Relaxed point defects in Li2TaNbO6 (R3)

Each is one defect in a periodic cell, named by the atoms that it adds and removes. Nearby atoms may have rearranged, and its site needn't be the most stable one. Unless it was free, the lattice is the bulk crystal's, which may come from another functional.

One O vacancy (Li16Nb8O47Ta8, charge +2), loosely relaxed in r2SCAN:
79
Lattice="-5.1363 -8.8963 0 -10.2726 0 0 -5.1363 -2.9654 -9.2268" pbc="T T T"
Li -20.517 -11.841 -9.2
Li -7.769 -7.496 -9.205
Li -10.258 -2.969 -9.173
Ta -17.949 -10.392 -8.562
Ta -15.545 -5.907 -8.622
Ta -12.839 -10.373 -8.534
Ta -10.276 -5.932 -8.548
O -8.32 -8.83 -7.662
O -13.777 -5.902 -7.658
O -16.318 -10.587 -7.615
O -11.196 -10.537 -7.599
O -13.451 -8.829 -7.558
O -16.367 -7.253 -7.58
O -11.283 -7.287 -7.575
O -8.635 -6.141 -7.614
O -10.939 -4.41 -7.636
O -5.828 -4.389 -7.641
O -13.864 -2.77 -7.614
O -8.696 -2.827 -7.62
Li -10.18 -8.904 -7.118
Li -15.413 -8.942 -6.925
Li -7.73 -4.459 -6.917
Li -12.806 -4.229 -6.933
Nb -13.02 -7.111 -6.494
Nb -7.724 -7.435 -6.225
Nb -10.238 -2.988 -6.226
Nb -5.17 -2.967 -6.22
O -14.744 -10.339 -5.295
O -9.726 -10.262 -5.293
O -16.98 -8.767 -5.301
O -9.461 -7.683 -5.347
O -14.436 -7.644 -5.328
O -12.172 -5.925 -5.281
O -7.058 -5.902 -5.3
O -14.408 -4.285 -5.304
O -9.275 -4.342 -5.297
O -11.942 -3.207 -5.337
O -6.833 -3.189 -5.311
Li -12.776 -1.558 -4.663
Li -10.302 -5.968 -4.603
Li -5.142 -5.931 -4.548
Li -7.816 -1.689 -4.44
Ta -15.404 -8.904 -3.934
Ta -7.703 -4.499 -3.927
Ta -12.832 -4.431 -3.923
Ta -10.104 -8.889 -3.841
O -10.951 -7.382 -3.068
O -6.156 -1.283 -3.096
O -13.736 -9.105 -3.037
O -5.778 -7.369 -3.036
O -13.833 -5.777 -3.019
O -8.702 -5.82 -2.999
O -6.052 -4.659 -3.009
O -11.186 -4.629 -2.997
O -8.344 -2.944 -3.015
O -3.228 -2.879 -3.042
O -11.258 -1.342 -2.996
O -8.528 -9.006 -2.924
Li -12.83 -7.414 -2.376
Li -10.23 -2.97 -2.425
Li -5.155 -2.979 -2.372
Li -7.628 -7.34 -2.26
Nb -10.273 -5.927 -1.61
Nb -5.102 -5.95 -1.621
Nb -7.713 -1.475 -1.606
Nb -2.545 -1.489 -1.587
O -12.16 -8.856 -0.682
O -14.392 -7.295 -0.699
O -9.274 -7.263 -0.66
O -6.801 -6.183 -0.718
O -11.946 -6.145 -0.719
O -9.603 -4.4 -0.657
O -4.493 -4.412 -0.667
O -11.884 -2.908 -0.679
O -6.692 -2.834 -0.71
O -9.397 -1.687 -0.732
O -4.225 -1.7 -0.696
O -7.03 -8.877 -0.637
Li -7.666 -4.497 -0.251

One O vacancy (Li16Nb8O47Ta8), loosely relaxed in r2SCAN:
79
Lattice="-5.1363 -8.8963 0 -10.2726 0 0 -5.1363 -2.9654 -9.2268" pbc="T T T"
Li -7.707 -7.414 -9.211
Li -10.263 -2.98 -9.197
Li -5.139 -2.967 -9.206
Ta -17.971 -10.377 -8.554
Ta -15.433 -5.928 -8.578
Ta -10.269 -5.94 -8.557
Ta -12.853 -10.357 -8.525
O -13.703 -6.121 -7.71
O -8.583 -6.111 -7.652
O -5.795 -4.4 -7.651
O -16.327 -10.577 -7.619
O -11.195 -10.567 -7.621
O -13.513 -8.867 -7.59
O -8.36 -8.845 -7.637
O -16.355 -7.281 -7.611
O -11.241 -7.275 -7.646
O -10.939 -4.413 -7.632
O -13.837 -2.815 -7.63
O -8.701 -2.834 -7.632
Li -10.277 -8.873 -6.968
Li -12.836 -4.391 -6.974
Li -7.692 -4.449 -6.957
Li -15.414 -8.921 -6.923
Nb -12.879 -7.29 -6.253
Nb -7.707 -7.407 -6.248
Nb -10.267 -2.984 -6.231
Nb -5.138 -2.966 -6.232
O -14.746 -10.346 -5.292
O -9.68 -10.292 -5.331
O -16.954 -8.755 -5.318
O -14.45 -7.655 -5.255
O -9.361 -7.612 -5.298
O -12.123 -5.873 -5.267
O -7.03 -5.873 -5.313
O -14.397 -4.324 -5.315
O -9.276 -4.328 -5.304
O -11.953 -3.174 -5.321
O -6.813 -3.19 -5.32
Li -7.71 -10.375 -4.614
Li -10.268 -5.934 -4.582
Li -5.139 -5.937 -4.56
Li -7.759 -1.606 -4.523
Ta -15.424 -8.915 -3.93
Ta -10.264 -8.851 -3.94
Ta -7.705 -4.473 -3.94
Ta -12.846 -4.432 -3.925
O -6.196 -1.303 -3.123
O -13.776 -9.095 -2.981
O -8.599 -9.096 -3.038
O -10.986 -7.364 -3.034
O -5.805 -7.377 -3.014
O -13.84 -5.786 -3.018
O -8.709 -5.816 -3.029
O -11.194 -4.628 -2.997
O -6.055 -4.648 -3.008
O -8.363 -2.935 -3.028
O -3.255 -2.916 -3.018
O -11.266 -1.368 -3.025
Li -12.866 -7.412 -2.337
Li -7.69 -7.408 -2.31
Li -10.265 -2.969 -2.347
Li -5.16 -2.949 -2.346
Nb -10.274 -5.925 -1.613
Nb -5.135 -5.936 -1.612
Nb -7.701 -1.466 -1.621
Nb -2.568 -1.466 -1.618
O -12.16 -8.833 -0.694
O -7.045 -8.836 -0.697
O -14.404 -7.286 -0.696
O -9.28 -7.28 -0.691
O -11.946 -6.126 -0.696
O -6.812 -6.137 -0.698
O -9.594 -4.397 -0.716
O -4.46 -4.404 -0.692
O -11.82 -2.839 -0.692
O -6.666 -2.822 -0.734
O -9.357 -1.681 -0.706
O -4.244 -1.681 -0.717
Li -7.687 -4.431 -0.006

One O vacancy (Li16Nb8O47Ta8, charge +1, atomic moments summing to 0.6 μB), loosely relaxed in r2SCAN:
79
Lattice="-5.1363 -8.8963 0 -10.2726 0 0 -5.1363 -2.9654 -9.2268" pbc="T T T"
Li -10.262 -11.846 -9.201
Li -7.736 -7.455 -9.212
Li -10.26 -2.974 -9.184
Ta -17.961 -10.386 -8.56
Ta -15.46 -5.924 -8.589
Ta -12.855 -10.357 -8.527
Ta -10.278 -5.938 -8.55
O -8.344 -8.838 -7.653
O -13.716 -6.057 -7.712
O -16.324 -10.581 -7.619
O -11.195 -10.555 -7.614
O -13.499 -8.856 -7.582
O -16.364 -7.267 -7.597
O -11.262 -7.272 -7.634
O -8.609 -6.126 -7.633
O -10.941 -4.409 -7.636
O -5.802 -4.401 -7.642
O -13.849 -2.798 -7.626
O -8.7 -2.831 -7.626
Li -10.225 -8.886 -7.06
Li -12.824 -4.326 -6.966
Li -15.42 -8.934 -6.923
Li -7.712 -4.452 -6.942
Nb -12.949 -7.224 -6.324
Nb -7.71 -7.419 -6.24
Nb -10.256 -2.984 -6.23
Nb -5.156 -2.967 -6.23
O -14.753 -10.342 -5.29
O -9.699 -10.274 -5.315
O -16.978 -8.762 -5.306
O -14.475 -7.647 -5.28
O -9.421 -7.649 -5.341
O -12.141 -5.889 -5.262
O -7.046 -5.89 -5.306
O -14.403 -4.301 -5.314
O -9.274 -4.333 -5.301
O -11.949 -3.19 -5.328
O -6.822 -3.188 -5.317
Li -10.275 -5.946 -4.597
Li -12.811 -1.52 -4.626
Li -5.145 -5.926 -4.544
Li -7.788 -1.644 -4.482
Ta -15.421 -8.909 -3.924
Ta -10.163 -8.872 -3.892
Ta -7.706 -4.484 -3.933
Ta -12.839 -4.43 -3.923
O -10.961 -7.374 -3.055
O -6.173 -1.286 -3.117
O -13.757 -9.096 -3.013
O -8.565 -9.047 -2.982
O -5.798 -7.376 -3.014
O -13.84 -5.778 -3.019
O -8.703 -5.819 -3.019
O -6.053 -4.654 -3.014
O -11.191 -4.627 -2.994
O -8.354 -2.935 -3.026
O -3.24 -2.893 -3.029
O -11.269 -1.357 -3.007
Li -12.849 -7.409 -2.363
Li -10.247 -2.974 -2.379
Li -5.157 -2.964 -2.353
Li -7.659 -7.375 -2.271
Nb -10.272 -5.932 -1.616
Nb -5.122 -5.937 -1.613
Nb -7.705 -1.469 -1.617
Nb -2.553 -1.487 -1.585
O -7.036 -8.858 -0.668
O -12.16 -8.845 -0.69
O -14.398 -7.285 -0.698
O -9.274 -7.277 -0.683
O -6.807 -6.153 -0.704
O -11.943 -6.14 -0.71
O -9.601 -4.399 -0.696
O -4.471 -4.398 -0.689
O -11.842 -2.874 -0.681
O -6.676 -2.823 -0.733
O -9.377 -1.681 -0.721
O -4.232 -1.68 -0.71
Li -7.681 -4.448 -0.085

One Li vacancy (Li15Nb8O48Ta8, charge +1), loosely relaxed in r2SCAN:
79
Lattice="-5.1363 -8.8963 0 -10.2726 0 0 -5.1363 -2.9654 -9.2268" pbc="T T T"
Li -12.892 -7.444 -9.21
Li -5.136 -2.957 -9.203
Li -15.521 -11.604 -9.087
Li -17.859 -7.404 -9.13
Ta -12.835 -10.385 -8.579
Ta -18.016 -10.328 -8.546
Ta -15.392 -5.905 -8.54
Ta -10.331 -5.955 -8.43
O -11.191 -10.589 -7.651
O -10.906 -4.332 -7.701
O -8.72 -2.821 -7.665
O -16.337 -10.528 -7.624
O -13.51 -8.865 -7.623
O -8.377 -8.798 -7.614
O -11.232 -7.372 -7.596
O -16.412 -7.239 -7.609
O -13.744 -6.141 -7.609
O -5.806 -4.395 -7.62
O -13.859 -2.783 -7.642
O -8.664 -6.067 -7.534
Li -15.442 -8.867 -7.04
Li -12.861 -4.403 -6.996
Li -10.252 -8.955 -6.901
Li -7.693 -4.434 -6.94
Nb -12.844 -7.446 -6.232
Nb -7.709 -7.396 -6.184
Nb -5.154 -2.957 -6.219
Nb -10.237 -2.938 -6.238
O -12.13 -5.898 -5.352
O -14.388 -4.315 -5.354
O -11.925 -3.206 -5.426
O -14.717 -10.295 -5.282
O -9.637 -10.301 -5.312
O -16.994 -8.762 -5.256
O -11.869 -8.774 -5.284
O -14.525 -7.58 -5.275
O -9.361 -7.625 -5.251
O -7.026 -5.857 -5.287
O -9.27 -4.29 -5.301
O -6.824 -3.154 -5.317
Li -15.413 -5.86 -4.746
Li -12.87 -1.548 -4.75
Li -10.247 -5.952 -4.562
Li -7.667 -1.506 -4.536
Ta -15.337 -8.891 -3.986
Ta -12.806 -4.481 -4.006
Ta -10.314 -8.915 -3.9
Ta -7.715 -4.422 -3.926
O -3.038 -2.866 -3.22
O -13.795 -9.045 -2.955
O -10.946 -7.36 -3.006
O -5.841 -7.38 -2.963
O -13.835 -5.771 -3.041
O -8.688 -5.787 -3.02
O -11.157 -4.649 -3.047
O -6.055 -4.645 -3.03
O -8.363 -2.908 -2.985
O -11.186 -1.351 -2.976
O -6.232 -1.285 -2.998
O -8.713 -9.16 -2.881
Li -7.823 -7.464 -2.314
Li -12.826 -7.403 -2.288
Li -10.194 -3.009 -2.286
Nb -5.218 -5.956 -1.801
Nb -2.423 -1.577 -1.785
Nb -10.281 -5.899 -1.634
Nb -7.649 -1.518 -1.558
O -4.231 -2.565 -0.988
O -4.233 -4.068 -0.766
O -7.145 -8.918 -0.7
O -12.198 -8.813 -0.667
O -9.256 -7.25 -0.71
O -14.4 -7.103 -0.687
O -11.921 -6.109 -0.683
O -6.763 -6.098 -0.678
O -9.608 -4.374 -0.695
O -11.806 -2.859 -0.692
O -9.375 -1.668 -0.678
O -6.779 -2.838 -0.53

One Li vacancy (Li15Nb8O48Ta8, charge +3), loosely relaxed in r2SCAN:
79
Lattice="-5.1363 -8.8963 0 -10.2726 0 0 -5.1363 -2.9654 -9.2268" pbc="T T T"
Li -5.117 -2.958 -9.174
Li -15.497 -11.604 -9.119
Li -17.814 -7.395 -9.117
Ta -12.841 -10.373 -8.552
Ta -18.02 -10.344 -8.549
Ta -15.388 -5.892 -8.525
Ta -10.429 -5.97 -8.418
O -10.942 -4.36 -7.655
O -8.737 -2.842 -7.694
O -16.343 -10.557 -7.623
O -11.203 -10.581 -7.62
O -13.522 -8.86 -7.591
O -8.377 -8.802 -7.616
O -11.251 -7.376 -7.558
O -16.421 -7.237 -7.611
O -13.747 -6.139 -7.591
O -8.685 -6.113 -7.617
O -5.8 -4.386 -7.607
O -13.865 -2.784 -7.629
Li -15.461 -8.878 -7.117
Li -7.693 -4.454 -6.982
Li -12.891 -4.395 -6.96
Li -10.242 -8.959 -6.9
Nb -12.857 -7.448 -6.211
Nb -7.7 -7.423 -6.183
Nb -10.233 -2.962 -6.243
Nb -5.162 -2.948 -6.213
O -11.911 -3.194 -5.387
O -14.681 -10.303 -5.3
O -9.643 -10.29 -5.304
O -16.982 -8.787 -5.267
O -9.363 -7.626 -5.255
O -12.151 -5.897 -5.314
O -7.043 -5.864 -5.309
O -14.378 -4.298 -5.329
O -9.267 -4.309 -5.316
O -6.823 -3.168 -5.303
O -11.883 -8.766 -5.248
O -14.539 -7.543 -5.241
Li -5.161 -5.827 -4.813
Li -12.884 -1.553 -4.812
Li -10.246 -5.952 -4.576
Li -7.635 -1.533 -4.539
Ta -15.291 -8.923 -4.053
Ta -12.816 -4.488 -3.995
Ta -10.301 -8.902 -3.904
Ta -7.703 -4.435 -3.93
O -3.02 -2.831 -3.209
O -13.777 -9.053 -2.961
O -5.912 -7.476 -2.96
O -10.937 -7.359 -2.993
O -8.701 -5.78 -3.018
O -13.846 -5.724 -2.96
O -6.048 -4.698 -3.022
O -11.163 -4.647 -3.037
O -8.339 -2.918 -2.985
O -11.125 -1.396 -3.004
O -6.209 -1.288 -2.98
O -8.703 -9.154 -2.867
Li -7.888 -7.459 -2.31
Li -12.81 -7.408 -2.271
Li -10.155 -3.04 -2.299
Nb -5.285 -6.109 -1.843
Nb -2.325 -1.487 -1.813
Nb -10.291 -5.895 -1.635
Nb -7.658 -1.508 -1.566
O -4.201 -2.48 -1.042
O -4.185 -3.852 -0.803
O -7.09 -8.858 -0.705
O -12.193 -8.822 -0.665
O -9.239 -7.223 -0.697
O -14.409 -7.148 -0.686
O -11.929 -6.115 -0.675
O -9.646 -4.348 -0.7
O -11.845 -2.809 -0.656
O -9.365 -1.671 -0.672
O -6.763 -6.068 -0.643
O -6.761 -2.866 -0.549
Li -7.786 -4.484 -0.007

One Li vacancy (Li15Nb8O48Ta8, atomic moments summing to 0.8 μB), loosely relaxed in r2SCAN:
79
Lattice="-5.1363 -8.8963 0 -10.2726 0 0 -5.1363 -2.9654 -9.2268" pbc="T T T"
Li -15.394 -11.837 -9.178
Li -17.981 -7.441 -9.213
Li -12.832 -7.421 -9.193
Ta -18.035 -10.402 -8.536
Ta -12.786 -10.378 -8.545
Ta -15.453 -5.92 -8.505
Ta -10.255 -5.926 -8.548
O -16.339 -10.582 -7.642
O -8.387 -8.868 -7.619
O -13.497 -8.833 -7.639
O -16.409 -7.322 -7.637
O -11.275 -7.253 -7.632
O -13.792 -6.094 -7.581
O -8.614 -6.125 -7.614
O -10.931 -4.403 -7.641
O -5.84 -4.426 -7.584
O -13.795 -2.856 -7.576
O -8.69 -2.805 -7.631
O -11.2 -10.511 -7.543
Li -15.396 -8.926 -6.99
Li -10.276 -8.857 -6.949
Li -12.811 -4.46 -6.927
Li -7.734 -4.424 -6.934
Nb -5.128 -2.95 -6.274
Nb -12.856 -7.405 -6.239
Nb -7.677 -7.417 -6.242
Nb -10.268 -2.946 -6.248
O -14.752 -10.31 -5.307
O -9.6 -10.314 -5.297
O -16.992 -8.767 -5.291
O -11.852 -8.744 -5.285
O -14.516 -7.621 -5.295
O -9.385 -7.604 -5.324
O -12.176 -5.87 -5.31
O -7.026 -5.897 -5.307
O -14.414 -4.292 -5.284
O -9.256 -4.306 -5.334
O -11.927 -3.17 -5.313
O -6.787 -3.184 -5.316
Li -7.706 -1.501 -4.669
Li -10.267 -5.892 -4.636
Li -5.121 -5.919 -4.574
Li -12.837 -1.501 -4.59
Ta -10.23 -8.861 -3.99
Ta -7.69 -4.452 -3.953
Ta -15.418 -8.885 -3.925
Ta -12.856 -4.435 -3.948
O -8.357 -2.905 -3.072
O -13.769 -9.093 -2.981
O -8.636 -9.069 -3.012
O -10.94 -7.371 -2.996
O -5.81 -7.361 -3.017
O -13.837 -5.786 -3.024
O -8.698 -5.785 -3.035
O -11.189 -4.624 -3.012
O -6.052 -4.632 -3.007
O -3.221 -2.912 -3.019
O -6.095 -1.371 -3.045
O -11.283 -1.335 -3.017
Li -10.28 -2.945 -2.427
Li -12.867 -7.394 -2.326
Li -7.693 -7.401 -2.313
Li -5.083 -3.005 -2.343
Nb -7.542 -1.486 -1.738
Nb -10.289 -5.941 -1.644
Nb -5.122 -5.94 -1.613
Nb -2.553 -1.47 -1.596
O -9.352 -1.957 -0.827
O -12.209 -8.88 -0.688
O -7.124 -8.809 -0.709
O -14.349 -7.23 -0.715
O -9.285 -7.212 -0.666
O -11.92 -6.143 -0.688
O -6.795 -6.124 -0.688
O -4.469 -4.387 -0.694
O -9.576 -4.33 -0.682
O -11.874 -2.827 -0.652
O -6.695 -2.848 -0.709
O -4.254 -1.686 -0.707

One Li vacancy (Li15Nb8O48Ta8, charge +2, atomic moments summing to 0.9 μB), loosely relaxed in r2SCAN:
79
Lattice="-5.1363 -8.8963 0 -10.2726 0 0 -5.1363 -2.9654 -9.2268" pbc="T T T"
Li -5.122 -2.971 -9.167
Li -15.505 -11.596 -9.101
Li -17.804 -7.383 -9.122
Ta -12.848 -10.38 -8.555
Ta -18.023 -10.337 -8.548
Ta -15.382 -5.897 -8.54
Ta -10.433 -5.942 -8.357
O -8.746 -2.849 -7.695
O -11.21 -10.586 -7.619
O -16.352 -10.545 -7.62
O -13.518 -8.862 -7.602
O -8.393 -8.791 -7.646
O -16.419 -7.232 -7.627
O -13.742 -6.137 -7.597
O -8.698 -6.099 -7.607
O -5.793 -4.39 -7.616
O -10.987 -4.345 -7.621
O -13.865 -2.781 -7.628
O -11.253 -7.381 -7.548
Li -15.453 -8.875 -7.141
Li -7.695 -4.456 -6.971
Li -10.254 -8.965 -6.896
Li -12.913 -4.395 -6.924
Nb -12.851 -7.435 -6.204
Nb -7.713 -7.426 -6.197
Nb -10.25 -2.963 -6.23
Nb -5.161 -2.949 -6.217
O -11.914 -3.189 -5.366
O -14.655 -10.299 -5.322
O -9.642 -10.289 -5.311
O -16.987 -8.792 -5.292
O -11.879 -8.765 -5.254
O -9.364 -7.626 -5.259
O -14.548 -7.54 -5.262
O -12.164 -5.894 -5.304
O -7.05 -5.865 -5.319
O -14.38 -4.295 -5.326
O -9.278 -4.297 -5.298
O -6.821 -3.179 -5.305
Li -5.163 -5.828 -4.827
Li -12.888 -1.558 -4.792
Li -10.26 -5.947 -4.555
Li -7.624 -1.535 -4.539
Ta -15.266 -8.931 -4.083
Ta -10.299 -8.909 -3.895
Ta -12.84 -4.46 -3.95
Ta -7.699 -4.445 -3.921
O -3.054 -2.84 -3.166
O -13.776 -9.043 -2.975
O -5.944 -7.516 -2.988
O -10.938 -7.364 -2.995
O -8.705 -5.786 -3.019
O -13.864 -5.74 -2.952
O -6.053 -4.722 -3.009
O -11.174 -4.647 -3.025
O -8.329 -2.917 -2.988
O -11.096 -1.413 -3.042
O -6.198 -1.297 -2.987
O -8.681 -9.15 -2.889
Li -7.906 -7.463 -2.303
Li -12.811 -7.402 -2.277
Li -10.144 -3.053 -2.296
Nb -5.288 -6.176 -1.874
Nb -2.275 -1.485 -1.847
Nb -10.294 -5.898 -1.63
Nb -7.632 -1.51 -1.573
O -4.189 -2.384 -0.935
O -4.181 -3.735 -0.832
O -7.085 -8.872 -0.706
O -12.182 -8.823 -0.667
O -14.414 -7.185 -0.697
O -9.25 -7.236 -0.698
O -11.941 -6.109 -0.685
O -6.76 -6.09 -0.657
O -9.617 -4.368 -0.694
O -11.816 -2.812 -0.688
O -9.347 -1.677 -0.685
O -6.727 -2.854 -0.544
Li -7.764 -4.493 -0.008

One Li vacancy (Li37Nb19O114Ta19, charge -1), relaxed in r2SCAN:
189
Lattice="7.7044 10.379 4.6134 12.8407 -1.4827 -4.6134 -5.1363 11.8617 -4.6134" pbc="T T T"
O 9.35 7.232 -7.619
O 4.154 10.527 -7.62
O 9.609 13.38 -7.621
O 7.005 8.91 -7.544
O 9.327 10.508 -7.543
O 6.78 11.719 -7.543
Li 5.121 8.9 -6.919
Li 10.279 8.885 -6.92
Li 7.716 13.36 -6.922
Nb 7.705 10.38 -6.254
Nb 10.267 5.936 -6.228
Nb 2.575 10.383 -6.227
Nb 10.273 14.821 -6.227
O 11.18 1.286 -5.294
O 11.271 4.587 -5.305
O 8.601 5.741 -5.308
O 5.798 7.467 -5.292
O 10.937 7.474 -5.303
O 3.573 9.032 -5.303
O 8.708 9.04 -5.285
O 0.904 10.184 -5.306
O 6.043 10.178 -5.286
O 11.18 10.181 -5.294
O -1.907 11.913 -5.291
O 3.242 11.92 -5.307
O 8.362 11.917 -5.285
O 6.136 13.487 -5.293
O 11.271 13.474 -5.307
O 8.604 14.629 -5.304
O 10.938 16.364 -5.305
O 13.84 17.936 -5.293
Li 10.273 2.961 -4.585
Li 2.574 7.413 -4.587
Li 7.706 7.42 -4.581
Li 12.84 7.418 -4.587
Li -0.003 11.865 -4.585
Li 5.143 11.858 -4.581
Li 10.267 11.858 -4.582
Li 7.702 16.306 -4.587
Li 12.846 16.312 -4.586
Ta 10.325 -0.015 -3.921
Ta 7.705 4.449 -3.93
Ta 12.842 4.446 -3.935
Ta -0.004 8.898 -3.935
Ta 5.143 8.904 -3.929
Ta 10.262 8.9 -3.929
Ta -2.608 13.306 -3.92
Ta 2.567 13.345 -3.93
Ta 7.707 13.335 -3.929
Ta 12.841 13.346 -3.93
Ta 10.275 17.796 -3.935
Ta 15.395 17.848 -3.92
O 9.615 1.528 -3.02
O 6.72 3.108 -3.017
O 11.853 3.11 -3.013
O 4.227 4.261 -3.009
O 9.362 4.264 -3.014
O 14.496 4.259 -3.011
O 1.903 5.979 -3.017
O 7.04 5.979 -3.013
O 12.177 5.979 -3.018
O -0.993 7.557 -3.014
O 4.145 7.558 -3.011
O 9.281 7.554 -3.005
O 14.415 7.555 -3.017
O 1.656 8.707 -3.015
O 6.792 8.71 -3
O 11.926 8.708 -3.009
O -0.666 10.421 -3.012
O 4.469 10.426 -3.005
O 9.606 10.425 -3.003
O 14.742 10.429 -3.012
O 1.578 12.001 -3.016
O 6.713 12.003 -3.002
O 11.847 12.004 -3.013
O -0.917 13.152 -3.018
O 4.225 13.156 -3.011
O 9.361 13.159 -3.003
O 14.493 13.164 -3.014
O 1.899 14.868 -3.017
O 7.041 14.872 -3.012
O 12.172 14.874 -3.016
O 4.143 16.449 -3.011
O 9.279 16.454 -3.017
O 14.414 16.459 -3.02
O 6.793 17.604 -3.015
O 11.924 17.608 -3.01
O 9.609 19.323 -3.014
Li 7.714 1.482 -2.338
Li 0 5.932 -2.33
Li 5.138 5.933 -2.328
Li 10.276 5.929 -2.329
Li 15.41 5.932 -2.33
Li 2.565 10.38 -2.329
Li 7.705 10.381 -2.319
Li 12.84 10.381 -2.328
Li -0.005 14.822 -2.338
Li 5.137 14.827 -2.328
Li 10.275 14.833 -2.329
Li 15.407 14.838 -2.338
Li 7.706 19.278 -2.33
Nb 0.011 2.951 -1.603
Nb 5.135 2.964 -1.599
Nb 10.27 2.955 -1.621
Nb 2.571 7.414 -1.613
Nb 7.705 7.413 -1.606
Nb 12.84 7.416 -1.613
Nb 17.985 7.43 -1.605
Nb -0.008 11.872 -1.621
Nb 5.136 11.863 -1.606
Nb 10.274 11.863 -1.606
Nb 15.412 11.862 -1.6
Nb 2.568 16.313 -1.599
Nb 7.704 16.309 -1.613
Nb 12.853 16.314 -1.621
Nb 5.119 20.757 -1.604
O 6.149 1.611 -0.697
O 1.067 1.685 -0.705
O 3.494 2.766 -0.673
O 8.602 2.769 -0.696
O 0.662 4.518 -0.698
O 5.808 4.512 -0.693
O 10.934 4.504 -0.697
O 3.57 6.064 -0.692
O 8.705 6.061 -0.691
O 13.84 6.064 -0.694
O 0.899 7.221 -0.695
O 6.034 7.218 -0.691
O 11.17 7.213 -0.697
O 16.301 7.208 -0.7
O 3.231 8.958 -0.696
O 8.368 8.955 -0.682
O 13.509 8.955 -0.692
O 18.551 8.98 -0.709
O 1.003 10.519 -0.697
O 6.14 10.517 -0.683
O 11.276 10.513 -0.689
O 16.399 10.538 -0.671
O 3.464 11.67 -0.692
O 8.606 11.663 -0.684
O 13.734 11.667 -0.695
O 0.667 13.405 -0.694
O 5.804 13.405 -0.689
O 10.944 13.404 -0.691
O 16.076 13.415 -0.697
O 3.572 14.955 -0.693
O 8.711 14.963 -0.696
O 13.845 14.961 -0.695
O 0.889 16.108 -0.699
O 6.034 16.115 -0.694
O 11.177 16.111 -0.698
O 3.22 17.829 -0.671
O 8.375 17.85 -0.694
O 6.15 19.409 -0.699
O 3.492 20.47 -0.71
Li 2.567 4.436 0.03
Li 7.704 4.445 0.035
Li 5.134 8.896 0.034
Li 10.276 8.893 0.034
Li 15.421 8.899 0.029
Li 2.568 13.347 0.035
Li 7.707 13.348 0.034
Li 12.845 13.344 0.034
Li 5.129 17.8 0.03
Ta 5.134 5.933 0.689
Ta 10.273 5.924 0.683
Ta 2.561 10.383 0.682
Ta 7.705 10.38 0.699
Ta 12.841 10.376 0.689
Ta 5.139 14.829 0.69
Ta 10.278 14.832 0.683
O 4.143 4.59 1.601
O 6.79 5.744 1.605
O 4.467 7.46 1.597
O 9.611 7.456 1.589
O 6.712 9.035 1.604
O 11.851 9.036 1.598
O 4.218 10.19 1.591
O 9.364 10.194 1.607
O 14.498 10.191 1.603
O 7.037 11.911 1.605
O 12.177 11.907 1.602
O 4.145 13.488 1.603
O 9.283 13.492 1.59
O 6.793 14.644 1.6
O 4.471 16.358 1.6
Li 7.712 7.406 2.3
Li 5.125 11.86 2.298
Li 10.28 11.875 2.291
